Relaxed structures: F-43m InP(111)B on P63/mmc SrIn2P2(0001)

4 cells of InP(111)B on 4 of SrIn2P2(0001), with [01-1] along [11-20]; the film is strained by −1.3% and −1.3% in the plane and +0.9% along its normal. The learned potential PET-MAD placed the film on the substrate, for up to three pairs of terminations. DFT then relaxed up to 6 Å on each side of the interface, with the rest of the substrate held and the rest of the film rigid, and the same atoms of each slab alone.

The interface (52 In, 52 P and 12 Sr atoms), relaxed in r2SCAN+rVV10:
116
Lattice="8.2152 0 0 -4.1076 7.1145 0 0 0 64" pbc="T T F"
In 2.053 1.188 7.222
In 6.161 1.188 7.222
In 0 4.745 7.222
In 4.107 4.745 7.222
P 0 2.374 8.434
P 4.108 2.374 8.434
P -2.054 5.932 8.434
P 2.054 5.932 8.434
Sr 0 0.002 10.361
Sr 4.108 0.002 10.361
Sr -2.054 3.559 10.361
Sr 2.054 3.559 10.361
P 2.054 1.186 12.344
P 6.161 1.186 12.344
P 0 4.743 12.344
P 4.108 4.743 12.344
In 0 2.372 13.479
In 4.108 2.372 13.479
In -2.054 5.929 13.479
In 2.054 5.929 13.479
In 0 2.372 16.258
In 4.108 2.372 16.258
In -2.054 5.929 16.258
In 2.054 5.929 16.258
P 2.054 1.186 17.392
P 6.161 1.186 17.392
P 0 4.743 17.392
P 4.108 4.743 17.392
Sr 0 0 19.338
Sr 4.108 0 19.338
Sr -2.054 3.557 19.338
Sr 2.054 3.557 19.338
P 0 2.372 21.284
P 4.108 2.372 21.284
P -2.054 5.929 21.284
P 2.054 5.929 21.284
In 2.054 1.186 22.419
In 6.161 1.186 22.419
In 0 4.743 22.419
In 4.108 4.743 22.419
In 2.054 1.186 25.198
In 6.161 1.186 25.198
In 0 4.743 25.198
In 4.108 4.743 25.198
P 0 2.372 26.332
P 4.108 2.372 26.332
P -2.054 5.929 26.332
P 2.054 5.929 26.332
Sr -0.008 0.015 28.251
Sr 4.093 0.008 28.303
Sr -2.037 3.547 28.256
Sr 2.036 3.557 28.251
P 6.231 1.218 30.249
P 0.007 4.668 30.247
P 4.113 4.739 30.166
P 1.912 1.267 30.29
In 4.096 2.327 31.174
In 2.038 5.938 31.197
In -2.023 5.959 31.174
In -0.067 2.413 31.863
P 4.1 2.33 33.66
P -2.026 5.949 33.66
P 2.164 5.861 33.683
In 1.871 3.393 34.347
In -1.994 3.517 34.343
In 0.046 0.232 34.352
In 0.089 7.058 34.486
P -1.976 3.506 36.902
P 2.081 3.515 36.913
P -4.063 7.101 36.916
P 0.039 7.086 37.014
In 6.221 1.149 37.847
In 2.078 1.165 37.849
In 0.056 4.7 37.847
In 4.159 4.705 37.786
P 2.096 1.154 40.382
P 6.204 1.154 40.382
P 0.043 4.711 40.382
P 4.15 4.711 40.382
In 0.043 2.34 41.264
In 4.15 2.34 41.264
In -2.011 5.897 41.264
In 2.096 5.897 41.264
P 0.043 2.34 43.81
P 4.15 2.34 43.81
P -2.011 5.897 43.81
P 2.096 5.897 43.81
In -2.011 3.526 44.692
In 2.096 3.526 44.692
In -4.065 7.083 44.692
In 0.043 7.083 44.692
P -2.011 3.526 47.239
P 2.096 3.526 47.239
P -4.065 7.083 47.239
P 0.043 7.083 47.239
In 2.096 1.154 48.121
In 6.204 1.154 48.121
In 0.043 4.711 48.121
In 4.15 4.711 48.121
P 2.096 1.154 50.668
P 6.204 1.154 50.668
P 0.043 4.711 50.668
P 4.15 4.711 50.668
In 4.149 2.34 51.463
In -2.011 5.897 51.465
In 2.096 5.897 51.466
In 0.042 2.341 51.789
P 4.149 2.388 53.982
P -2.045 5.886 53.983
P 2.125 5.886 53.985
In 0.039 7.093 54.302
P 0.041 2.344 54.593
In 2.29 3.646 55.206
In 6.009 3.646 55.203
In 4.148 6.861 55.208
P 4.148 4.713 56.804

The strained slab of F-43m InP(111)B alone (28 In and 28 P atoms), relaxed in r2SCAN+rVV10:
56
Lattice="8.2152 0 0 -4.1076 7.1145 0 0 0 38.4" pbc="T T F"
P 4.141 2.27 7.46
P -1.957 5.939 7.461
P 2.007 5.949 7.458
In 2.479 3.764 8.572
In 5.795 3.76 8.581
In 4.134 6.634 8.572
In 0.025 7.093 8.584
P 0.025 0.015 11.083
P -1.993 3.514 11.089
P 2.047 3.517 11.083
P 0.025 7.093 11.13
In 2.097 1.153 11.982
In 6.171 1.151 11.982
In 0.029 4.741 11.982
In 4.135 4.719 11.964
P 2.076 1.165 14.526
P 6.184 1.165 14.526
P 0.023 4.722 14.526
P 4.13 4.722 14.526
In 0.023 2.351 15.408
In 4.13 2.351 15.408
In -2.031 5.908 15.408
In 2.076 5.908 15.408
P 0.023 2.351 17.955
P 4.13 2.351 17.955
P -2.031 5.908 17.955
P 2.076 5.908 17.955
In -2.031 3.537 18.837
In 2.076 3.537 18.837
In -4.085 7.094 18.837
In 0.023 7.094 18.837
P -2.031 3.537 21.384
P 2.076 3.537 21.384
P -4.085 7.094 21.384
P 0.023 7.094 21.384
In 2.076 1.165 22.266
In 6.184 1.165 22.266
In 0.023 4.722 22.266
In 4.13 4.722 22.266
P 2.076 1.165 24.813
P 6.184 1.165 24.813
P 0.023 4.722 24.813
P 4.13 4.722 24.813
In 4.129 2.351 25.608
In -2.031 5.908 25.61
In 2.076 5.908 25.611
In 0.022 2.352 25.934
P 4.129 2.399 28.126
P -2.065 5.897 28.127
P 2.105 5.897 28.13
In 0.019 7.104 28.447
P 0.021 2.355 28.737
In 5.989 3.656 29.347
In 2.27 3.657 29.351
In 4.128 6.872 29.353
P 4.128 4.724 30.949

The interface (52 In, 52 P and 12 Sr atoms), relaxed in r2SCAN+rVV10:
116
Lattice="8.2152 0 0 -4.1076 7.1145 0 0 0 61.44" pbc="T T F"
In 2.053 1.188 6.927
In 6.161 1.188 6.927
In 0 4.745 6.927
In 4.107 4.745 6.927
P 0 2.374 8.139
P 4.108 2.374 8.139
P -2.054 5.932 8.139
P 2.054 5.932 8.139
Sr 0 0.002 10.066
Sr 4.108 0.002 10.066
Sr -2.054 3.559 10.066
Sr 2.054 3.559 10.066
P 2.054 1.186 12.049
P 6.161 1.186 12.049
P 0 4.743 12.049
P 4.108 4.743 12.049
In 0 2.372 13.184
In 4.108 2.372 13.184
In -2.054 5.929 13.184
In 2.054 5.929 13.184
In 0 2.372 15.963
In 4.108 2.372 15.963
In -2.054 5.929 15.963
In 2.054 5.929 15.963
P 2.054 1.186 17.097
P 6.161 1.186 17.097
P 0 4.743 17.097
P 4.108 4.743 17.097
Sr 0 0 19.043
Sr 4.108 0 19.043
Sr -2.054 3.557 19.043
Sr 2.054 3.557 19.043
P 0 2.372 20.989
P 4.108 2.372 20.989
P -2.054 5.929 20.989
P 2.054 5.929 20.989
In 2.054 1.186 22.124
In 6.161 1.186 22.124
In 0 4.743 22.124
In 4.108 4.743 22.124
In 2.054 1.186 24.903
In 6.161 1.186 24.903
In 0 4.743 24.903
In 4.108 4.743 24.903
P 0 2.372 26.037
P 4.108 2.372 26.037
P -2.054 5.929 26.037
P 2.054 5.929 26.037
Sr 4.098 0.005 27.891
Sr 2.05 3.592 27.942
Sr 4.075 7.101 27.942
Sr -2.05 3.555 27.997
P 6.113 1.114 29.938
P 2.041 1.192 29.897
P 0.039 4.821 29.939
P 4.097 4.75 30.014
In 0.051 2.342 31.039
In 4.029 2.308 31.077
In 2.054 5.929 31.096
In -2.037 6.028 31.077
In -1.962 3.502 32.58
P 2.065 5.921 33.703
P 4.071 2.312 33.813
P -2.022 5.986 33.812
P 0.133 2.293 33.943
In 4.088 4.752 34.725
In 6.205 1.111 34.793
In 0.085 4.739 34.792
In 2.132 1.138 34.979
P 6.171 1.166 37.34
P 0.02 4.742 37.339
P 4.12 4.734 37.298
P 2.074 1.172 37.472
In -2.039 3.547 38.252
In 2.069 3.547 38.252
In -4.093 7.104 38.252
In 0.015 7.104 38.252
P -2.039 3.547 40.799
P 2.069 3.547 40.799
P -4.093 7.104 40.799
P 0.015 7.104 40.799
In 0.015 2.361 41.681
In 4.123 2.361 41.681
In -2.039 5.918 41.681
In 2.069 5.918 41.681
P 0.015 2.361 44.228
P 4.123 2.361 44.228
P -2.039 5.918 44.228
P 2.069 5.918 44.228
In 2.069 1.175 45.11
In 6.176 1.175 45.11
In 0.015 4.732 45.11
In 4.123 4.732 45.11
P 2.069 1.175 47.657
P 6.176 1.175 47.657
P 0.015 4.732 47.657
P 4.123 4.732 47.657
In -2.039 3.547 48.538
In 2.069 3.547 48.538
In -4.093 7.104 48.538
In 0.015 7.104 48.538
P -2.02 3.551 51.072
P 2.069 3.552 51.072
P -4.085 7.103 51.099
P 0.022 7.092 51.072
In 4.132 2.36 51.901
In 0.025 2.38 51.996
In -2.015 5.908 51.997
In 2.059 5.908 51.999
P 4.136 2.357 54.505
P 0.031 2.678 54.58
P -1.751 5.755 54.581
P 1.808 5.762 54.585
In 1.927 1.083 54.708
In 6.345 1.089 54.708
In 4.134 4.905 54.707

The strained slab of F-43m InP(111)B alone (28 In and 28 P atoms), relaxed in r2SCAN+rVV10:
56
Lattice="8.2152 0 0 -4.1076 7.1145 0 0 0 35.84" pbc="T T F"
In 6.15 3.568 6.909
P 2.06 5.929 7.938
P -0.119 2.444 8.204
P 4.222 2.435 8.217
P -2.048 5.804 8.216
In 2.047 1.194 8.751
In 6.163 1.005 9.154
In 0.161 4.837 9.153
In 3.954 4.836 9.158
P 2.06 1.184 11.442
P 6.17 1.181 11.671
P 0.009 4.74 11.671
P 4.114 4.741 11.676
In -2.046 3.555 12.491
In 2.062 3.555 12.491
In -4.1 7.112 12.491
In 0.008 7.112 12.491
P -2.046 3.554 15.038
P 2.062 3.554 15.038
P -4.1 7.112 15.038
P 0.008 7.112 15.038
In 0.008 2.369 15.92
In 4.115 2.369 15.92
In -2.046 5.926 15.92
In 2.062 5.926 15.92
P 0.008 2.369 18.467
P 4.115 2.369 18.467
P -2.046 5.926 18.467
P 2.061 5.926 18.467
In 2.062 1.183 19.349
In 6.169 1.183 19.349
In 0.008 4.74 19.349
In 4.115 4.74 19.349
P 2.062 1.183 21.896
P 6.169 1.183 21.896
P 0.008 4.74 21.896
P 4.115 4.74 21.896
In -2.046 3.555 22.778
In 2.062 3.555 22.778
In -4.1 7.112 22.778
In 0.008 7.112 22.778
P -2.027 3.559 25.311
P 2.062 3.559 25.311
P -4.093 7.111 25.338
P 0.015 7.1 25.311
In 4.125 2.368 26.14
In 0.018 2.388 26.236
In -2.022 5.916 26.236
In 2.052 5.916 26.239
P 4.128 2.365 28.744
P 0.023 2.686 28.82
P -1.758 5.763 28.821
P 1.801 5.77 28.824
In 1.92 1.091 28.947
In 6.338 1.097 28.947
In 4.127 4.913 28.946
